Relaxed structures from a DFT study of these cases:
- 1,2-ethanedithiol adsorbed on amorphous Si3N4 with 4.3 NH2 and 4.3 NH per nm²
- the reaction ethanedithiol → C2H5S2* + H* (by S-H scission, opening one of the surface's Si-N bonds; ethanedithiol = 1,2-ethanedithiol) on amorphous Si3N4 with 4.3 NH2 and 4.3 NH per nm²
- the reaction NH2* + ethanedithiol → C2H5S2* + NH3 (ethanedithiol = 1,2-ethanedithiol) on amorphous Si3N4 with 4.3 NH2 and 4.3 NH per nm²

They can include metastable forms and reference structures, such as a clean host or a free molecule. Learned potentials proposed many of the starting structures, and made any amorphous part.

A slab (C2H34N46S2Si31), relaxed in r2SCAN+rVV10 with the first 39 atoms held:
115
Lattice="10.7284 0 0 0.5929 10.8538 0 0 0 27.5" pbc="T T F"
H 2.188 4.547 6
H 5.754 2.33 6.18
H 10.494 4.26 6.169
H 3.997 7.335 6.398
H 6.981 8.052 6.418
H 3.483 2.948 6.589
H 6.258 10.457 6.727
H 5.228 4.858 6.786
Si 1.007 4.578 6.898
H 1.956 8.568 7.009
H 10.335 1.802 7.178
N 3.734 6.919 7.282
Si 5.192 1.868 7.478
N 3.711 2.662 7.536
N 8.811 6.255 7.483
H 2.967 10.382 7.474
N 5.474 0.144 7.553
H 8.732 0.884 7.606
H 11.187 8.916 7.608
N 0.959 6.191 7.706
Si 7.428 7.49 7.714
N 8.138 0.096 7.828
Si 4.791 5.75 7.882
Si 2.231 7.385 7.867
N 10.335 8.554 8.019
N 1.193 3.546 8.276
Si 10.277 6.88 8.401
N 3.258 10.443 8.433
Si 10.619 2.415 8.501
N 6.178 6.616 8.522
Si 6.696 0.455 8.708
N 6.376 2.136 8.84
Si 2.89 3.427 8.774
Si 9.291 9.658 8.783
Si 8.696 4.95 8.914
N 7.897 8.588 8.904
N 9.094 3.269 8.985
N 3.942 4.813 9.137
N 2.371 7.853 9.543
Si 2.263 0.795 9.617
N 0.542 1.141 9.563
Si 3.485 9.261 9.63
Si 7.495 3.03 9.839
N 9.803 5.961 9.786
N 7.274 4.742 9.892
N 3.08 2.262 9.998
N 4.979 8.626 9.998
Si 6.637 8.918 10.038
Si 6.423 6.201 10.216
N 7.101 10.531 10.343
N 9.643 10.528 10.311
Si 3.92 5.096 10.821
N 3.427 10.559 10.81
Si 10.524 0.27 10.895
Si 1.964 7.072 11.101
N 7.026 7.594 11.105
N 5.009 6.283 11.242
N 2.295 5.347 11.271
Si 10.036 5.746 11.448
N 7.783 2.462 11.461
Si 8.425 10.338 11.506
Si 3.658 2.446 11.622
N 4.635 3.794 11.604
Si 4.707 7.942 11.617
N 0.965 9.682 11.6
N 10.525 4.111 11.822
N 11.111 7.053 11.76
N 3.034 7.996 12.139
N 4.741 1.265 12.241
N 10.478 1.357 12.27
Si 9.426 2.773 12.277
Si 4.377 10.704 12.267
Si 1.459 4.253 12.37
Si 10.637 8.578 12.419
N 8.962 8.862 12.358
Si 6.448 1.772 12.55
H 5.066 4.05 12.485
N 8.728 6.025 12.511
Si 7.921 7.511 12.544
N 2.226 2.696 12.579
N 5.252 9.274 12.599
Si 2.138 9.373 12.833
N 7.383 0.384 12.893
Si 1.266 1.4 13.225
H 8.577 5.32 13.224
N 2.939 10.835 13.318
H 5.82 9.129 13.427
H 7.883 10.682 13.73
N 6.195 2.811 13.881
N 8.993 3.223 13.898
N 0.856 8.818 13.87
N 1.575 4.958 13.957
N 7.051 7.651 14.039
H 1.156 5.872 14.085
H 6.824 3.545 14.163
H 6.398 6.899 14.252
H 8.481 2.516 14.415
H 5.311 2.817 14.36
H 9.83 3.43 14.432
H 0.939 8.163 14.638
H 1.259 4.337 14.696
H 3.347 5.303 14.691
H 3.333 7.697 14.69
N 0.783 1.847 14.83
H 7.664 7.77 14.837
H 10.718 1.319 15.172
S 4.437 5.721 15.429
H 1.535 1.737 15.501
C 3.896 7.454 15.591
H 4.803 8.063 15.585
H 1.986 5.69 16.827
C 3.102 7.763 16.849
S 1.487 6.934 16.95
H 2.868 8.831 16.871
H 3.678 7.523 17.744

A slab (C2H34N46S2Si31), relaxed in r2SCAN+rVV10 with the first 39 atoms held:
115
Lattice="10.7284 0 0 0.5929 10.8538 0 0 0 27.5" pbc="T T F"
H 2.188 4.547 6
H 5.754 2.33 6.18
H 10.494 4.26 6.169
H 3.997 7.335 6.398
H 6.981 8.052 6.418
H 3.483 2.948 6.589
H 6.258 10.457 6.727
H 5.228 4.858 6.786
Si 1.007 4.578 6.898
H 1.956 8.568 7.009
H 10.335 1.802 7.178
N 3.734 6.919 7.282
Si 5.192 1.868 7.478
N 3.711 2.662 7.536
N 8.811 6.255 7.483
H 2.967 10.382 7.474
N 5.474 0.144 7.553
H 8.732 0.884 7.606
H 11.187 8.916 7.608
N 0.959 6.191 7.706
Si 7.428 7.49 7.714
N 8.138 0.096 7.828
Si 4.791 5.75 7.882
Si 2.231 7.385 7.867
N 10.335 8.554 8.019
N 1.193 3.546 8.276
Si 10.277 6.88 8.401
N 3.258 10.443 8.433
Si 10.619 2.415 8.501
N 6.178 6.616 8.522
Si 6.696 0.455 8.708
N 6.376 2.136 8.84
Si 2.89 3.427 8.774
Si 9.291 9.658 8.783
Si 8.696 4.95 8.914
N 7.897 8.588 8.904
N 9.094 3.269 8.985
N 3.942 4.813 9.137
N 2.371 7.853 9.543
Si 2.262 0.795 9.616
N 0.541 1.139 9.559
Si 3.485 9.259 9.627
Si 7.494 3.03 9.841
N 9.799 5.965 9.787
N 7.275 4.743 9.893
N 3.077 2.261 10
N 4.979 8.622 9.985
Si 6.634 8.923 10.031
Si 6.42 6.2 10.217
N 7.1 10.533 10.344
N 9.643 10.528 10.309
Si 3.914 5.091 10.822
N 3.426 10.556 10.806
Si 10.522 0.274 10.893
Si 1.969 7.065 11.099
N 7.003 7.606 11.119
N 5.008 6.277 11.243
N 2.29 5.343 11.265
Si 10.042 5.744 11.448
N 7.782 2.463 11.461
Si 8.427 10.338 11.505
Si 3.647 2.447 11.629
N 4.63 3.79 11.603
Si 4.725 7.942 11.608
N 0.966 9.685 11.596
N 10.529 4.114 11.823
N 0.389 7.052 11.76
N 3.045 7.997 12.134
N 4.739 1.268 12.247
N 10.471 1.358 12.266
Si 9.43 2.78 12.275
N 8.971 8.86 12.349
Si 4.377 10.707 12.26
Si 1.463 4.261 12.4
Si 10.645 8.576 12.412
Si 6.448 1.775 12.549
H 5.067 4.035 12.485
N 8.727 6.028 12.507
Si 7.926 7.514 12.544
N 2.218 2.693 12.588
N 5.232 9.273 12.61
Si 2.146 9.375 12.82
N 7.37 0.376 12.891
Si 1.255 1.401 13.236
H 8.576 5.324 13.222
H 5.968 9.198 13.302
N 2.942 10.837 13.31
H 7.915 10.701 13.749
N 6.199 2.838 13.861
N 9.005 3.229 13.9
N 0.868 8.815 13.864
N 1.595 4.966 13.961
N 7.071 7.701 14.036
H 1.206 5.883 14.127
H 6.88 3.509 14.177
H 6.326 7.058 14.287
H 8.536 2.505 14.433
H 5.348 2.815 14.397
H 9.846 3.475 14.414
H 3.439 7.234 14.353
H 0.988 8.144 14.611
N 0.757 1.798 14.837
H 1.467 4.36 14.759
H 7.664 7.845 14.843
H 10.644 1.32 15.134
H 4.988 8.993 15.178
H 3.745 0.656 15.417
H 1.471 1.643 15.544
S 3.778 6.974 15.634
H 2.599 9.73 15.723
C 4.443 8.627 16.046
C 3.386 9.632 16.47
S 3.533 0.428 16.729
H 5.164 8.474 16.85
H 2.929 9.353 17.42

A slab (C2H34N46S2Si31), relaxed in r2SCAN+rVV10 with the first 39 atoms held:
115
Lattice="10.7284 0 0 0.5929 10.8538 0 0 0 27.5" pbc="T T F"
H 2.188 4.547 6
H 5.754 2.33 6.18
H 10.494 4.26 6.169
H 3.997 7.335 6.398
H 6.981 8.052 6.418
H 3.483 2.948 6.589
H 6.258 10.457 6.727
H 5.228 4.858 6.786
Si 1.007 4.578 6.898
H 1.956 8.568 7.009
H 10.335 1.802 7.178
N 3.734 6.919 7.282
Si 5.192 1.868 7.478
N 3.711 2.662 7.536
N 8.811 6.255 7.483
H 2.967 10.382 7.474
N 5.474 0.144 7.553
H 8.732 0.884 7.606
H 11.187 8.916 7.608
N 0.959 6.191 7.706
Si 7.428 7.49 7.714
N 8.138 0.096 7.828
Si 4.791 5.75 7.882
Si 2.231 7.385 7.867
N 10.335 8.554 8.019
N 1.193 3.546 8.276
Si 10.277 6.88 8.401
N 3.258 10.443 8.433
Si 10.619 2.415 8.501
N 6.178 6.616 8.522
Si 6.696 0.455 8.708
N 6.376 2.136 8.84
Si 2.89 3.427 8.774
Si 9.291 9.658 8.783
Si 8.696 4.95 8.914
N 7.897 8.588 8.904
N 9.094 3.269 8.985
N 3.942 4.813 9.137
N 2.371 7.853 9.543
Si 2.262 0.796 9.613
N 0.541 1.141 9.562
Si 3.481 9.259 9.629
Si 7.495 3.03 9.841
N 9.8 5.963 9.788
N 7.274 4.744 9.893
N 3.08 2.26 9.996
N 4.978 8.627 9.992
Si 6.633 8.923 10.029
Si 6.418 6.199 10.218
N 7.099 10.532 10.344
N 9.644 10.532 10.308
Si 3.914 5.091 10.823
N 3.422 10.559 10.806
Si 10.524 0.271 10.894
Si 1.97 7.068 11.098
N 6.995 7.61 11.123
N 5.007 6.276 11.242
N 2.289 5.346 11.261
Si 10.044 5.743 11.45
N 7.784 2.462 11.463
Si 8.427 10.342 11.504
Si 3.649 2.447 11.624
N 4.629 3.789 11.602
Si 4.724 7.939 11.614
N 0.969 9.683 11.597
N 10.531 4.114 11.833
N 0.387 7.055 11.755
N 3.044 7.999 12.132
N 4.737 1.265 12.244
N 10.471 1.353 12.272
Si 9.432 2.779 12.279
N 8.97 8.862 12.339
Si 4.373 10.706 12.252
Si 1.47 4.267 12.4
Si 10.642 8.577 12.408
H 5.065 4.021 12.489
N 8.722 6.027 12.501
Si 7.929 7.517 12.542
Si 6.446 1.776 12.55
N 2.215 2.692 12.575
N 5.213 9.268 12.636
Si 2.141 9.362 12.832
N 7.366 0.376 12.894
Si 1.256 1.407 13.224
H 8.582 5.335 13.229
H 5.987 9.233 13.29
N 2.934 10.835 13.307
H 7.873 10.686 13.741
N 6.19 2.869 13.836
N 9.01 3.208 13.912
N 1.63 4.984 13.946
N 0.851 8.822 13.865
N 7.095 7.719 14.041
H 1.454 5.967 14.081
H 6.918 3.474 14.182
H 6.351 7.089 14.319
H 8.572 2.456 14.432
H 9.857 3.454 14.417
H 5.413 2.743 14.464
H 0.973 8.174 14.629
H 4.384 8.479 14.621
N 0.801 1.834 14.837
H 1.466 4.437 14.776
H 7.698 7.895 14.833
H 3.414 0.034 15.016
H 10.777 1.271 15.213
H 1.583 1.785 15.483
S 3.865 7.676 15.578
S 4.316 0.265 16.015
H 5.736 8.428 16.899
C 4.651 8.496 16.998
C 4.23 9.939 17.224
H 3.143 10.029 17.236
H 4.355 7.891 17.859
H 4.607 10.277 18.193

A slab (C2H34N46S2Si31), relaxed in r2SCAN+rVV10 with the first 39 atoms held:
115
Lattice="10.7284 0 0 0.5929 10.8538 0 0 0 27.5" pbc="T T F"
H 2.188 4.547 6
H 5.754 2.33 6.18
H 10.494 4.26 6.169
H 3.997 7.335 6.398
H 6.981 8.052 6.418
H 3.483 2.948 6.589
H 6.258 10.457 6.727
H 5.228 4.858 6.786
Si 1.007 4.578 6.898
H 1.956 8.568 7.009
H 10.335 1.802 7.178
N 3.734 6.919 7.282
Si 5.192 1.868 7.478
N 3.711 2.662 7.536
N 8.811 6.255 7.483
H 2.967 10.382 7.474
N 5.474 0.144 7.553
H 8.732 0.884 7.606
H 11.187 8.916 7.608
N 0.959 6.191 7.706
Si 7.428 7.49 7.714
N 8.138 0.096 7.828
Si 4.791 5.75 7.882
Si 2.231 7.385 7.867
N 10.335 8.554 8.019
N 1.193 3.546 8.276
Si 10.277 6.88 8.401
N 3.258 10.443 8.433
Si 10.619 2.415 8.501
N 6.178 6.616 8.522
Si 6.696 0.455 8.708
N 6.376 2.136 8.84
Si 2.89 3.427 8.774
Si 9.291 9.658 8.783
Si 8.696 4.95 8.914
N 7.897 8.588 8.904
N 9.094 3.269 8.985
N 3.942 4.813 9.137
N 2.371 7.853 9.543
Si 2.263 0.796 9.617
N 0.542 1.139 9.558
Si 3.485 9.259 9.625
Si 7.496 3.029 9.841
N 9.794 5.97 9.787
N 7.275 4.742 9.893
N 3.072 2.264 10.006
N 4.979 8.621 9.982
Si 6.634 8.923 10.03
Si 6.42 6.198 10.217
N 7.099 10.532 10.344
N 9.643 10.534 10.307
Si 3.917 5.086 10.825
N 3.43 10.555 10.804
Si 10.524 0.276 10.892
Si 1.972 7.06 11.098
N 7 7.607 11.119
N 5.008 6.275 11.242
N 2.294 5.338 11.271
Si 10.039 5.745 11.445
N 7.786 2.461 11.462
Si 8.429 10.342 11.502
Si 3.643 2.448 11.639
N 4.627 3.788 11.61
Si 4.725 7.94 11.603
N 0.968 9.684 11.589
N 10.528 4.114 11.801
N 0.391 7.048 11.759
N 3.046 7.992 12.135
N 4.741 1.266 12.249
N 10.475 1.357 12.266
Si 9.439 2.782 12.276
N 8.975 8.862 12.339
Si 4.379 10.706 12.257
Si 1.448 4.259 12.403
Si 10.647 8.575 12.405
Si 6.452 1.778 12.547
H 5.083 4.008 12.492
N 8.722 6.028 12.503
Si 7.93 7.518 12.538
N 2.215 2.698 12.608
N 5.231 9.267 12.611
Si 2.146 9.374 12.813
N 7.371 0.375 12.893
Si 1.256 1.391 13.246
H 8.59 5.338 13.235
H 5.977 9.187 13.293
N 2.947 10.829 13.307
H 7.895 10.683 13.739
N 6.207 2.885 13.827
N 9.047 3.245 13.905
N 0.866 8.815 13.859
N 1.416 4.946 13.98
N 7.09 7.731 14.04
H 1.434 5.949 14.088
H 6.98 3.44 14.167
H 6.347 7.096 14.306
H 9.889 3.586 14.366
H 8.675 2.496 14.478
H 5.519 2.666 14.532
H 3.618 7.623 14.545
H 0.984 8.128 14.591
H 1.941 4.49 14.709
H 7.704 7.855 14.834
N 0.751 1.734 14.852
H 4.954 9.911 15.018
H 10.648 1.235 15.139
H 1.477 1.578 15.544
H 2.6 9.654 15.814
S 3.58 7.441 15.884
C 4.714 9.974 16.077
S 3.958 0.908 16.404
C 3.437 9.204 16.35
H 5.558 9.575 16.64
H 3.198 9.197 17.415
H 4.077 0.85 17.741

A slab (C2H34N46S2Si31), relaxed in r2SCAN+rVV10 with the first 39 atoms held:
115
Lattice="10.7284 0 0 0.5929 10.8538 0 0 0 27.5" pbc="T T F"
H 2.188 4.547 6
H 5.754 2.33 6.18
H 10.494 4.26 6.169
H 3.997 7.335 6.398
H 6.981 8.052 6.418
H 3.483 2.948 6.589
H 6.258 10.457 6.727
H 5.228 4.858 6.786
Si 1.007 4.578 6.898
H 1.956 8.568 7.009
H 10.335 1.802 7.178
N 3.734 6.919 7.282
Si 5.192 1.868 7.478
N 3.711 2.662 7.536
N 8.811 6.255 7.483
H 2.967 10.382 7.474
N 5.474 0.144 7.553
H 8.732 0.884 7.606
H 11.187 8.916 7.608
N 0.959 6.191 7.706
Si 7.428 7.49 7.714
N 8.138 0.096 7.828
Si 4.791 5.75 7.882
Si 2.231 7.385 7.867
N 10.335 8.554 8.019
N 1.193 3.546 8.276
Si 10.277 6.88 8.401
N 3.258 10.443 8.433
Si 10.619 2.415 8.501
N 6.178 6.616 8.522
Si 6.696 0.455 8.708
N 6.376 2.136 8.84
Si 2.89 3.427 8.774
Si 9.291 9.658 8.783
Si 8.696 4.95 8.914
N 7.897 8.588 8.904
N 9.094 3.269 8.985
N 3.942 4.813 9.137
N 2.371 7.853 9.543
Si 2.265 0.795 9.617
N 0.543 1.14 9.561
Si 3.486 9.26 9.629
Si 7.495 3.03 9.839
N 9.797 5.969 9.785
N 7.275 4.742 9.894
N 3.078 2.265 10.002
N 4.98 8.622 9.992
Si 6.636 8.92 10.036
Si 6.422 6.2 10.217
N 7.103 10.531 10.342
N 9.648 10.529 10.309
Si 3.918 5.092 10.823
N 3.43 10.558 10.807
Si 10.527 0.272 10.895
Si 1.972 7.064 11.104
N 7.018 7.598 11.113
N 5.009 6.279 11.244
N 2.295 5.339 11.275
Si 10.036 5.743 11.441
N 7.784 2.459 11.458
Si 8.43 10.338 11.503
Si 3.654 2.449 11.629
N 4.639 3.791 11.604
Si 4.717 7.942 11.615
N 0.97 9.684 11.602
N 10.52 4.106 11.792
N 0.389 7.046 11.761
N 3.043 7.994 12.141
N 4.741 1.267 12.241
N 10.481 1.359 12.269
Si 9.428 2.775 12.268
N 8.974 8.861 12.346
Si 4.378 10.707 12.265
Si 1.443 4.254 12.384
Si 10.646 8.574 12.409
Si 6.449 1.769 12.548
H 5.066 4.049 12.486
N 8.734 6.028 12.515
Si 7.931 7.516 12.543
N 2.227 2.704 12.595
N 5.248 9.276 12.6
Si 2.148 9.369 12.83
N 7.378 0.377 12.889
Si 1.267 1.399 13.232
H 8.573 5.312 13.216
N 2.941 10.834 13.313
H 5.914 9.169 13.357
H 7.9 10.691 13.739
N 6.213 2.805 13.884
N 9.009 3.235 13.89
N 0.863 8.808 13.869
N 1.462 4.953 13.965
N 7.089 7.708 14.044
H 6.843 3.55 14.131
H 0.818 5.716 14.124
H 5.321 2.849 14.35
H 6.435 6.984 14.338
H 8.5 2.534 14.418
H 9.857 3.441 14.411
H 0.973 8.107 14.588
H 1.401 4.28 14.72
N 0.777 1.808 14.841
H 7.705 7.924 14.817
H 2.804 6.76 14.859
H 4.526 8.533 14.939
H 10.703 1.281 15.164
H 1.522 1.682 15.516
S 4.662 5.544 15.49
C 3.429 6.854 15.749
C 3.985 8.261 15.845
H 3.156 8.968 15.947
H 2.831 6.599 16.625
H 5.287 5.677 16.675
H 6.132 7.954 16.83
S 5.04 8.587 17.29

A slab (C2H31N45S2Si31), relaxed in r2SCAN+rVV10 with the first 39 atoms held:
111
Lattice="10.7284 0 0 0.5929 10.8538 0 0 0 27.5" pbc="T T F"
H 2.188 4.547 6
H 5.754 2.33 6.18
H 10.494 4.26 6.169
H 3.997 7.335 6.398
H 6.981 8.052 6.418
H 3.483 2.948 6.589
H 6.258 10.457 6.727
H 5.228 4.858 6.786
Si 1.007 4.578 6.898
H 1.956 8.568 7.009
H 10.335 1.802 7.178
N 3.734 6.919 7.282
Si 5.192 1.868 7.478
N 3.711 2.662 7.536
N 8.811 6.255 7.483
H 2.967 10.382 7.474
N 5.474 0.144 7.553
H 8.732 0.884 7.606
H 11.187 8.916 7.608
N 0.959 6.191 7.706
Si 7.428 7.49 7.714
N 8.138 0.096 7.828
Si 4.791 5.75 7.882
Si 2.231 7.385 7.867
N 10.335 8.554 8.019
N 1.193 3.546 8.276
Si 10.277 6.88 8.401
N 3.258 10.443 8.433
Si 10.619 2.415 8.501
N 6.178 6.616 8.522
Si 6.696 0.455 8.708
N 6.376 2.136 8.84
Si 2.89 3.427 8.774
Si 9.291 9.658 8.783
Si 8.696 4.95 8.914
N 7.897 8.588 8.904
N 9.094 3.269 8.985
N 3.942 4.813 9.137
N 2.371 7.853 9.543
Si 2.262 0.795 9.618
N 0.539 1.133 9.558
Si 3.488 9.26 9.629
Si 7.501 3.027 9.837
N 9.794 5.971 9.782
N 7.275 4.739 9.892
N 3.067 2.266 10.009
N 4.981 8.625 10
Si 6.64 8.917 10.039
Si 6.425 6.197 10.214
N 7.099 10.531 10.347
N 9.642 10.52 10.317
Si 3.92 5.092 10.825
N 3.434 10.559 10.809
Si 10.526 0.263 10.893
Si 1.964 7.058 11.098
N 7.034 7.589 11.099
N 5.014 6.279 11.246
N 2.294 5.336 11.273
Si 10.032 5.742 11.435
N 7.802 2.457 11.454
Si 8.421 10.34 11.514
Si 3.646 2.449 11.637
N 4.621 3.792 11.612
Si 4.708 7.939 11.614
N 0.961 9.672 11.602
N 10.524 4.11 11.77
N 11.109 7.045 11.76
N 3.038 7.981 12.138
N 4.742 1.276 12.26
N 10.491 1.355 12.263
Si 9.45 2.774 12.265
Si 4.388 10.706 12.265
Si 1.434 4.248 12.38
Si 10.634 8.569 12.42
N 8.957 8.861 12.374
Si 6.462 1.785 12.548
H 5.111 4.003 12.479
N 8.721 6.017 12.5
Si 7.919 7.506 12.543
N 2.209 2.693 12.609
N 5.26 9.274 12.591
Si 2.144 9.349 12.82
N 7.384 0.391 12.901
Si 1.267 1.362 13.243
H 8.579 5.326 13.227
N 2.933 10.815 13.302
H 5.752 9.115 13.464
H 7.88 10.692 13.74
N 6.269 2.957 13.781
N 9.115 3.236 13.906
N 0.867 8.797 13.867
N 1.332 4.894 13.981
N 7.045 7.625 14.038
H 7.116 3.424 14.085
H 1.215 5.894 14.061
H 9.894 3.762 14.299
H 6.461 6.839 14.297
H 8.897 2.478 14.543
H 5.634 2.78 14.547
H 0.965 8.128 14.616
H 2.008 4.558 14.652
H 7.625 7.867 14.831
H 3.488 1.998 15.045
S 0.691 1.688 15.312
H 2.488 10.477 15.628
S 4.193 1.375 16.013
C 1.58 0.427 16.29
H 0.837 0.042 16.992
C 2.755 1.002 17.061
H 2.46 1.896 17.613
H 3.118 0.266 17.782

A slab (C2H31N45S2Si31), relaxed in r2SCAN+rVV10 with the first 39 atoms held:
111
Lattice="10.7284 0 0 0.5929 10.8538 0 0 0 27.5" pbc="T T F"
H 2.188 4.547 6
H 5.754 2.33 6.18
H 10.494 4.26 6.169
H 3.997 7.335 6.398
H 6.981 8.052 6.418
H 3.483 2.948 6.589
H 6.258 10.457 6.727
H 5.228 4.858 6.786
Si 1.007 4.578 6.898
H 1.956 8.568 7.009
H 10.335 1.802 7.178
N 3.734 6.919 7.282
Si 5.192 1.868 7.478
N 3.711 2.662 7.536
N 8.811 6.255 7.483
H 2.967 10.382 7.474
N 5.474 0.144 7.553
H 8.732 0.884 7.606
H 11.187 8.916 7.608
N 0.959 6.191 7.706
Si 7.428 7.49 7.714
N 8.138 0.096 7.828
Si 4.791 5.75 7.882
Si 2.231 7.385 7.867
N 10.335 8.554 8.019
N 1.193 3.546 8.276
Si 10.277 6.88 8.401
N 3.258 10.443 8.433
Si 10.619 2.415 8.501
N 6.178 6.616 8.522
Si 6.696 0.455 8.708
N 6.376 2.136 8.84
Si 2.89 3.427 8.774
Si 9.291 9.658 8.783
Si 8.696 4.95 8.914
N 7.897 8.588 8.904
N 9.094 3.269 8.985
N 3.942 4.813 9.137
N 2.371 7.853 9.543
Si 2.261 0.795 9.617
N 0.538 1.13 9.555
Si 3.487 9.26 9.628
Si 7.499 3.029 9.836
N 9.793 5.971 9.781
N 7.274 4.74 9.891
N 3.06 2.27 10.015
N 4.981 8.625 9.997
Si 6.639 8.918 10.039
Si 6.425 6.199 10.215
N 7.103 10.531 10.346
N 9.646 10.512 10.316
Si 3.919 5.092 10.827
N 3.431 10.559 10.807
Si 10.526 0.261 10.892
Si 1.967 7.061 11.1
N 7.033 7.591 11.101
N 5.014 6.28 11.244
N 2.295 5.338 11.275
Si 10.033 5.746 11.434
N 7.799 2.46 11.452
Si 8.426 10.331 11.513
Si 3.646 2.451 11.643
N 4.622 3.794 11.618
Si 4.709 7.941 11.612
N 0.966 9.68 11.616
N 10.525 4.113 11.77
N 11.11 7.05 11.753
N 3.04 7.987 12.138
N 4.744 1.274 12.251
N 10.49 1.363 12.254
Si 9.446 2.781 12.26
Si 4.391 10.706 12.256
Si 1.429 4.261 12.392
Si 10.64 8.57 12.425
N 8.962 8.857 12.377
Si 6.465 1.78 12.543
H 5.102 4.004 12.491
N 8.727 6.019 12.504
Si 7.92 7.505 12.544
N 2.213 2.705 12.632
N 5.262 9.275 12.587
Si 2.149 9.353 12.836
N 7.385 0.384 12.892
Si 1.26 1.364 13.238
H 8.579 5.321 13.223
N 2.948 10.825 13.307
H 5.785 9.121 13.443
H 7.929 10.708 13.749
N 6.247 2.91 13.806
N 9.102 3.241 13.898
N 0.873 8.79 13.871
N 1.297 4.942 13.972
H 1.105 5.935 14.001
N 7.037 7.627 14.034
H 7.063 3.411 14.131
H 9.896 3.725 14.312
H 6.417 6.859 14.264
H 8.825 2.494 14.524
H 5.604 2.673 14.552
H 0.969 8.138 14.634
H 1.992 4.705 14.667
H 7.618 7.82 14.84
H 3.025 2.884 14.915
S 0.576 1.591 15.27
H 2.592 0.33 15.664
S 3.712 3.038 16.068
C 1.917 0.901 16.3
H 1.428 0.213 16.994
C 2.643 1.972 17.093
H 1.931 2.601 17.629
H 3.306 1.505 17.824

A slab (C2H34N46S2Si31), relaxed in r2SCAN+rVV10 with the first 39 atoms held:
115
Lattice="10.7284 0 0 0.5929 10.8538 0 0 0 27.5" pbc="T T F"
H 2.188 4.547 6
H 5.754 2.33 6.18
H 10.494 4.261 6.169
H 3.997 7.335 6.398
H 6.981 8.052 6.417
H 3.483 2.948 6.589
H 6.258 10.457 6.727
H 5.228 4.859 6.786
Si 1.007 4.577 6.898
H 1.956 8.568 7.009
H 10.335 1.802 7.178
N 3.734 6.919 7.282
Si 5.192 1.868 7.478
N 3.711 2.662 7.536
N 8.811 6.255 7.483
H 2.967 10.382 7.474
N 5.474 0.144 7.553
H 8.732 0.884 7.605
H 11.187 8.916 7.608
N 0.959 6.191 7.706
Si 7.428 7.49 7.714
N 8.138 0.096 7.828
Si 4.791 5.75 7.882
Si 2.231 7.385 7.867
N 10.335 8.554 8.019
N 1.193 3.546 8.275
Si 10.277 6.88 8.401
N 3.258 10.443 8.433
Si 10.619 2.415 8.501
N 6.178 6.616 8.522
Si 6.697 0.455 8.707
N 6.376 2.136 8.839
Si 2.889 3.427 8.774
Si 9.291 9.658 8.783
Si 8.696 4.95 8.914
N 7.897 8.588 8.904
N 9.094 3.269 8.985
N 3.942 4.813 9.137
N 2.371 7.853 9.543
Si 2.262 0.795 9.617
N 0.541 1.14 9.561
Si 3.484 9.26 9.63
Si 7.496 3.029 9.839
N 9.803 5.96 9.788
N 7.274 4.741 9.892
N 3.077 2.262 9.999
N 4.978 8.626 9.997
Si 6.636 8.917 10.037
Si 6.423 6.2 10.217
N 7.099 10.531 10.342
N 9.641 10.531 10.311
Si 3.919 5.097 10.822
N 3.425 10.558 10.811
Si 10.523 0.269 10.893
Si 1.962 7.072 11.098
N 7.026 7.593 11.104
N 5.009 6.284 11.244
N 2.294 5.348 11.267
N 7.787 2.461 11.46
Si 10.035 5.745 11.451
Si 8.422 10.339 11.505
Si 3.658 2.449 11.623
N 4.633 3.795 11.6
Si 4.705 7.943 11.616
N 0.965 9.674 11.581
N 10.528 4.113 11.836
N 11.11 7.054 11.761
N 3.032 7.997 12.137
N 4.742 1.267 12.239
N 10.484 1.353 12.272
Si 9.431 2.771 12.281
Si 4.382 10.705 12.264
Si 1.465 4.263 12.382
Si 10.632 8.581 12.411
N 8.958 8.863 12.355
Si 6.451 1.773 12.546
H 5.094 4.024 12.476
N 8.723 6.024 12.511
Si 7.917 7.512 12.546
N 2.228 2.704 12.585
N 5.253 9.275 12.595
Si 2.138 9.378 12.816
N 7.382 0.384 12.895
Si 1.27 1.408 13.228
H 8.576 5.324 13.231
N 2.94 10.835 13.317
H 5.814 9.123 13.427
H 7.867 10.674 13.725
N 6.189 2.849 13.842
N 9.001 3.2 13.909
N 1.606 5.008 13.947
N 0.849 8.847 13.853
H 1.23 5.947 14.017
N 7.052 7.662 14.039
H 6.883 3.493 14.187
H 6.412 6.91 14.29
H 8.523 2.462 14.415
H 5.39 2.744 14.445
H 9.848 3.401 14.433
H 3.627 5.127 14.55
H 1.28 4.441 14.721
H 3.371 7.795 14.731
H 0.916 8.311 14.705
N 0.804 1.867 14.832
H 7.656 7.84 14.833
H 0.072 1.294 15.235
S 4.659 5.285 15.432
H 1.584 1.879 15.48
H 4.857 8.239 15.575
C 3.831 7.899 15.715
H 2.847 10.058 15.715
C 3.809 6.558 16.421
H 2.787 6.227 16.61
S 2.902 9.134 16.697
H 4.327 6.603 17.38
